Relaxed structures: Ge/Si0.0625Ge0.9375 on Si0.5Ge0.5(110)

Each layer is strained to the substrate's lattice, and an alloy is one quasirandom cell.

Bulk Si0.0625Ge0.9375, strained in its (110) plane (30 Ge and 2 Si atoms), relaxed in r2SCAN+rVV10:
32
Lattice="7.8362 0 0 0 11.082 0 0 0 8.0381" pbc="T T T"
Ge 0.001 0.034 1.034
Ge 3.917 0.01 1.005
Ge 1.955 4.14 1.009
Ge 5.881 4.14 1.009
Ge 0.004 5.558 1.005
Ge 3.914 5.551 1.008
Ge 1.954 9.691 1.009
Ge 5.882 9.693 1.009
Si 0.005 1.371 3.019
Ge 3.914 1.369 3.019
Ge 1.932 2.758 3.014
Ge 5.904 2.751 3.018
Ge 0.005 6.922 3.019
Ge 3.913 6.921 3.019
Ge 1.959 8.344 3.042
Ge 5.877 8.321 3.015
Ge 0.028 0.011 4.995
Ge 1.955 4.139 5.02
Ge 5.881 4.138 5.02
Ge 3.918 5.544 5.02
Ge 0 5.551 5.024
Si 1.954 9.694 5.019
Ge 5.882 9.693 5.019
Ge 3.891 11.068 5.023
Ge 0.004 1.367 7.029
Ge 3.914 1.368 7.029
Ge 1.958 2.781 7.034
Ge 5.878 2.774 7.03
Ge 0.005 6.923 7.029
Ge 3.913 6.923 7.029
Ge 5.881 8.328 7.033
Ge 1.955 8.351 7.005

A superlattice of the two layers (124 Ge and 4 Si atoms), relaxed in r2SCAN:
128
Lattice="7.8362 0 0 0 11.082 0 0 0 32.2143" pbc="T T T"
Ge 0.001 0.01 1.005
Ge 3.917 0.011 1.011
Ge 1.96 4.147 1.01
Ge 5.876 4.146 1.001
Ge 0.002 5.557 1.006
Ge 3.916 5.56 1.002
Ge 1.96 9.684 0.999
Ge 5.876 9.685 1.009
Ge 0 1.376 3.021
Ge 3.919 1.376 3.026
Ge 1.959 2.784 3.026
Ge 5.877 2.787 3.023
Ge -0.001 6.915 3.025
Ge 3.919 6.915 3.024
Ge 1.959 8.322 3.019
Ge 5.877 8.324 3.026
Ge 0 0.014 5.04
Ge 3.918 0.013 5.042
Ge 1.959 4.145 5.044
Ge 5.877 4.146 5.043
Ge 0 5.554 5.043
Ge 3.918 5.554 5.043
Ge 1.959 9.686 5.038
Ge 5.877 9.686 5.043
Ge 0 1.375 7.06
Ge 3.918 1.375 7.06
Ge 1.959 2.783 7.061
Ge 5.877 2.783 7.06
Ge 0 6.916 7.06
Ge 3.918 6.916 7.06
Ge 1.959 8.325 7.058
Ge 5.877 8.325 7.06
Ge 0 0.014 9.08
Ge 3.918 0.013 9.078
Ge 1.959 4.145 9.078
Ge 5.877 4.145 9.078
Ge 0 5.554 9.078
Ge 3.918 5.554 9.078
Ge 1.959 9.687 9.078
Ge 5.877 9.687 9.078
Ge 0 1.375 11.1
Ge 3.918 1.375 11.095
Ge 1.959 2.784 11.096
Ge 5.877 2.784 11.096
Ge 0 6.917 11.095
Ge 3.918 6.917 11.096
Ge 1.959 8.325 11.097
Ge 5.877 8.325 11.095
Ge 0 0.012 13.12
Ge 3.918 0.013 13.112
Ge 1.96 4.147 13.112
Ge 5.877 4.147 13.113
Ge 0 5.554 13.111
Ge 3.918 5.557 13.115
Ge 1.96 9.686 13.118
Ge 5.876 9.685 13.113
Ge -0.001 1.376 15.138
Ge 3.919 1.376 15.128
Ge 1.958 2.783 15.126
Ge 5.878 2.786 15.13
Ge -0.001 6.915 15.129
Ge 3.919 6.915 15.138
Ge 1.957 8.325 15.139
Ge 5.879 8.326 15.132
Ge 3.917 0.01 17.14
Ge 1.954 4.137 17.146
Ge 0.002 5.554 17.145
Ge 5.883 9.694 17.146
Ge 0.001 0.035 17.175
Ge 5.882 4.138 17.154
Ge 3.916 5.544 17.153
Ge 1.953 9.693 17.157
Si 0.005 1.368 19.161
Ge 3.913 1.367 19.156
Ge 5.905 2.746 19.158
Ge 1.931 2.755 19.152
Ge 0.006 6.923 19.157
Ge 3.912 6.921 19.158
Ge 1.959 8.345 19.188
Ge 5.877 8.32 19.153
Ge 0.028 0.008 21.135
Ge 1.955 4.138 21.157
Ge 5.881 4.136 21.158
Ge -0.001 5.549 21.162
Ge 3.919 5.542 21.159
Si 1.954 9.694 21.163
Ge 5.882 9.693 21.158
Ge 3.89 11.067 21.161
Ge 1.955 8.349 23.145
Ge 0.004 1.366 23.167
Ge 3.914 1.367 23.167
Ge 1.958 2.779 23.171
Ge 5.878 2.772 23.168
Ge 0.005 6.922 23.167
Ge 3.913 6.923 23.167
Ge 5.882 8.327 23.171
Ge 0.002 0.031 25.208
Ge 3.917 0.008 25.182
Ge 1.955 4.138 25.185
Ge 5.881 4.139 25.185
Ge 3.914 5.549 25.184
Ge 0.004 5.556 25.181
Ge 1.954 9.69 25.185
Ge 5.882 9.692 25.185
Si 0.004 1.37 27.19
Ge 3.914 1.368 27.195
Ge 5.905 2.749 27.193
Ge 1.932 2.756 27.19
Ge 0.005 6.921 27.195
Ge 3.913 6.919 27.194
Ge 1.96 8.342 27.217
Ge 5.877 8.319 27.191
Ge 0.028 0.011 29.163
Ge 1.954 4.136 29.196
Ge 5.882 4.134 29.195
Ge -0.001 5.549 29.201
Ge 3.919 5.539 29.194
Si 1.953 9.695 29.19
Ge 5.883 9.694 29.194
Ge 3.891 11.067 29.199
Ge 0.005 1.365 31.197
Ge 3.913 1.366 31.207
Ge 1.958 2.779 31.213
Ge 5.878 2.769 31.205
Ge 0.006 6.923 31.205
Ge 3.912 6.924 31.197
Ge 1.956 8.35 31.171
Ge 5.879 8.325 31.206
